Relaxed structures: Fm-3m KF(100) on C2221 Y3TaO7(010)

4 cells of KF(100) on 1 of Y3TaO7(010), with [01-1] along [001]; the film is strained by −0.1% and −0.5% in the plane and +0.4% along its normal. The learned potential PET-MAD placed the film on the substrate, for up to three pairs of terminations. DFT then relaxed up to 6 Å on each side of the interface, with the rest of the substrate held and the rest of the film rigid, and the same atoms of each slab alone.

The interface (28 F, 28 K, 56 O, 8 Ta and 24 Y atoms), relaxed in r2SCAN+rVV10:
144
Lattice="7.4245 0 0 0 7.4513 0 0 0 53.76" pbc="T T F"
O 1.857 7.445 6.841
Y 1.898 1.614 8.12
Y 1.816 5.825 8.123
O 1.857 3.72 8.868
O 7.311 1.581 9.128
O 3.827 5.861 9.133
O 3.884 1.573 9.168
O 7.254 5.867 9.176
O 1.857 7.448 9.744
Ta 3.769 0.025 10.307
Ta 7.372 7.423 10.307
Y 0.109 3.518 10.39
Y 3.6 3.925 10.395
O 5.569 7.449 11.076
O 5.569 3.727 11.485
O 0.178 1.525 11.681
O 1.853 3.727 11.748
O 3.531 5.932 11.686
O 3.42 1.295 11.768
O 0.297 6.171 11.777
Y 5.521 1.727 12.783
Y 5.618 5.725 12.782
Y 1.804 1.944 13.149
Y 1.91 5.505 13.153
O 5.568 0 14.15
O 1.856 0 14.251
O 3.9 2.202 14.314
O 7.117 2.353 14.267
O 4.02 5.098 14.267
O 7.236 5.249 14.314
O 1.856 3.726 14.898
Y 3.712 0.195 15.602
Ta 0 3.718 15.602
Ta 3.712 3.733 15.602
Y 0 7.256 15.602
O 5.568 3.726 16.307
O 3.524 2.202 16.89
O 0.308 2.353 16.937
O 3.405 5.098 16.937
O 0.188 5.249 16.89
O 5.568 0 16.953
O 1.856 0 17.055
Y 5.622 1.991 18.035
Y 5.515 5.46 18.035
Y 1.91 1.735 18.403
Y 1.802 5.716 18.403
O 5.568 3.726 19.383
O 4.02 1.372 19.501
O 7.236 1.524 19.548
O 1.856 3.726 19.485
O 3.9 5.928 19.548
O 7.117 6.079 19.501
O 1.856 0 20.131
Ta 3.712 0.008 20.836
Y 0 3.531 20.836
Y 3.712 3.921 20.836
Ta 0 7.444 20.836
O 5.568 0 21.54
O 0.188 1.524 22.124
O 3.524 5.928 22.124
O 3.405 1.372 22.171
O 5.568 3.726 22.187
O 0.308 6.079 22.171
O 1.856 3.726 22.288
Y 5.608 5.67 23.25
Y 5.528 1.786 23.277
Y 1.806 2.006 23.66
Y 1.911 5.444 23.653
O 5.535 7.44 24.579
O 3.997 5.035 24.683
O 7.233 5.239 24.739
O 3.894 2.213 24.753
O 7.156 2.304 24.792
O 1.863 7.449 24.894
O 1.85 3.732 25.371
Y 7.289 7.216 25.902
Y 3.828 0.267 25.965
Ta 0.056 3.707 26.186
Ta 3.664 3.776 26.152
O 5.567 3.736 26.635
O 3.579 2.153 27.329
O 3.503 5.284 27.327
O 0.124 5.356 27.313
O 5.591 0.055 27.357
O 0.241 2.35 27.494
Y 5.524 5.476 28.306
Y 5.604 2.063 28.354
O 5.516 3.785 29.479
F 5.581 6.202 30.429
F 5.613 1.419 30.532
K 0.185 3.772 30.844
K 0.236 0.033 30.911
K 3.526 0.063 30.931
K 3.554 3.754 30.956
F 1.858 1.914 31.202
F 1.887 5.623 31.187
K 5.596 1.878 33.509
K 5.588 5.649 33.547
F 0.008 0.032 33.608
F 3.743 0.041 33.605
F 3.783 3.763 33.617
F 7.391 3.77 33.581
K 1.867 1.917 33.7
K 1.872 5.612 33.691
K 0.021 0.036 36.265
K 3.733 0.036 36.265
F 1.877 1.899 36.265
F 5.589 1.899 36.265
K 0.021 3.762 36.265
K 3.733 3.762 36.265
F 1.877 5.625 36.265
F 5.589 5.625 36.265
F 0.021 0.036 38.913
F 3.733 0.036 38.913
K 1.877 1.899 38.913
K 5.589 1.899 38.913
F 0.021 3.762 38.913
F 3.733 3.762 38.913
K 1.877 5.625 38.913
K 5.589 5.625 38.913
K 0.021 0.036 41.562
K 3.733 0.036 41.562
F 1.877 1.899 41.562
F 5.589 1.899 41.562
K 0.021 3.762 41.562
K 3.733 3.762 41.562
F 1.877 5.625 41.562
F 5.589 5.625 41.562
F 0.024 0.041 44.222
F 3.737 0.041 44.222
K 1.886 1.907 44.211
K 5.599 1.907 44.211
F 0.024 3.767 44.222
F 3.737 3.767 44.222
K 1.886 5.632 44.211
K 5.599 5.632 44.211
F 1.877 1.898 46.839
F 5.589 1.898 46.839
F 1.877 5.624 46.839
F 5.589 5.624 46.839
K 0.021 0.036 46.862
K 3.734 0.036 46.862
K 0.021 3.762 46.862
K 3.734 3.762 46.862

The strained slab of Fm-3m KF(100) alone (28 F and 28 K atoms), relaxed in r2SCAN+rVV10:
56
Lattice="7.4245 0 0 0 7.4513 0 0 0 30.24" pbc="T T F"
K 0.024 0.031 7.172
K 3.736 0.031 7.172
F 1.88 1.894 7.189
F 5.592 1.894 7.189
K 0.024 3.757 7.172
K 3.736 3.757 7.172
F 1.88 5.619 7.189
F 5.592 5.619 7.189
F 0.023 0.031 9.817
F 3.735 0.031 9.817
K 1.88 1.894 9.825
K 5.592 1.894 9.825
F 0.023 3.757 9.817
F 3.735 3.757 9.817
K 1.88 5.62 9.825
K 5.592 5.62 9.825
K 0.024 0.031 12.472
K 3.736 0.031 12.472
F 1.88 1.894 12.472
F 5.592 1.894 12.472
K 0.024 3.756 12.472
K 3.736 3.756 12.472
F 1.88 5.619 12.472
F 5.592 5.619 12.472
F 0.024 0.031 15.12
F 3.736 0.031 15.12
K 1.88 1.894 15.12
K 5.592 1.894 15.12
F 0.024 3.756 15.12
F 3.736 3.756 15.12
K 1.88 5.619 15.12
K 5.592 5.619 15.12
K 0.024 0.031 17.768
K 3.736 0.031 17.768
F 1.88 1.894 17.768
F 5.592 1.894 17.768
K 0.024 3.756 17.768
K 3.736 3.756 17.768
F 1.88 5.619 17.768
F 5.592 5.619 17.768
F 0.027 0.036 20.429
F 3.739 0.036 20.429
K 1.889 1.901 20.417
K 5.601 1.901 20.417
F 0.027 3.761 20.429
F 3.739 3.761 20.429
K 1.889 5.627 20.417
K 5.601 5.627 20.417
F 1.88 1.892 23.045
F 5.592 1.892 23.045
F 1.88 5.618 23.045
F 5.592 5.618 23.045
K 0.024 0.03 23.068
K 3.736 0.03 23.068
K 0.024 3.756 23.068
K 3.736 3.756 23.068
